Relaxed point defects in Ba2CoNbO6 (I4/mmm)

Each is one defect in a periodic cell, named by the atoms that it adds and removes. Nearby atoms may have rearranged, and its site needn't be the most stable one. Unless it was free, the lattice is the bulk crystal's, which may come from another functional.

One O vacancy (Ba16Co8Nb8O47, net moment 4 μB), relaxed in r2SCAN:
79
Lattice="-5.8276 5.8276 -7.8618 -5.8276 -5.8276 -7.8618 -5.8276 -5.8276 7.8618" pbc="T T T"
O -12.1 -0.53 -13.884
O -10.817 -2.061 -11.803
O -13.594 -2.028 -11.82
O -10.748 0.819 -11.768
Nb -12.21 -0.647 -11.729
Co -9.337 2.24 -11.736
O -15.204 -3.555 -9.821
Ba -12.216 -3.596 -9.827
O -9.383 -3.577 -9.826
Ba -9.324 -0.668 -9.795
O -12.2 -0.644 -9.826
O -9.318 2.206 -9.797
O -14.085 -5.033 -7.854
O -10.846 -5.042 -7.804
O -7.992 -5.006 -7.798
Nb -9.368 -3.59 -7.817
Nb -15.02 -3.375 -7.797
O -10.784 -2.208 -7.788
O -7.996 -2.215 -7.805
O -13.714 -2.087 -7.843
Co -6.477 -0.698 -7.809
Co -12.181 -0.618 -7.802
O -10.722 0.812 -7.769
O -7.915 0.811 -7.77
Nb -9.339 2.19 -7.842
O -7.904 3.614 -7.766
Co -6.559 4.998 -7.8
O -12.288 -6.467 -5.943
Ba -9.363 -6.511 -5.851
Ba -15.113 -6.51 -5.816
Ba -12.226 -3.596 -5.795
O -9.377 -3.581 -5.764
O -15.189 -3.548 -5.846
Ba -6.451 -3.545 -5.793
O -12.272 -0.685 -5.789
Ba -9.341 -0.687 -5.828
O -6.372 -0.71 -5.813
O -9.323 2.201 -5.754
Ba -6.41 2.203 -5.839
O -13.672 -7.896 -3.893
O -10.872 -7.881 -3.919
Nb -12.259 -6.487 -3.881
O -10.854 -5.081 -3.897
O -7.797 -5.083 -3.935
O -13.714 -5.023 -3.906
Co -9.33 -3.588 -3.881
O -7.81 -2.1 -3.862
Nb -12.26 -0.682 -3.887
Nb -6.403 -0.689 -3.875
O -5 0.721 -3.851
Co -9.365 2.214 -3.893
Co -3.508 2.247 -3.878
O -13.713 -2.133 -3.811
O -10.875 -2.096 -3.816
O -4.943 -2.145 -3.838
O -10.865 0.715 -3.84
O -7.797 0.701 -3.84
Ba -12.308 -9.377 -1.976
Ba -9.329 -6.437 -1.99
O -9.294 -3.6 -1.99
Ba -9.294 -0.717 -1.959
O -12.261 -6.488 -1.94
Ba -12.248 -3.623 -1.908
Ba -6.392 -3.588 -1.915
Ba -3.538 -0.696 -1.893
O -6.405 -0.695 -1.81
O -12.172 -0.586 -1.735
O -10.858 -8.228 0.017
O -10.665 -4.989 0.046
O -7.885 -4.969 0.043
O -10.69 -2.184 0.046
O -7.842 -2.14 0.05
Nb -9.307 -3.599 0.06
O -4.873 -2.213 0.096
Co -6.405 -0.74 0.055
Ba -6.411 -3.59 2.019
Ba -9.344 -6.45 2.092
O -9.294 -3.603 2.073
O -7.852 -5.12 4.05
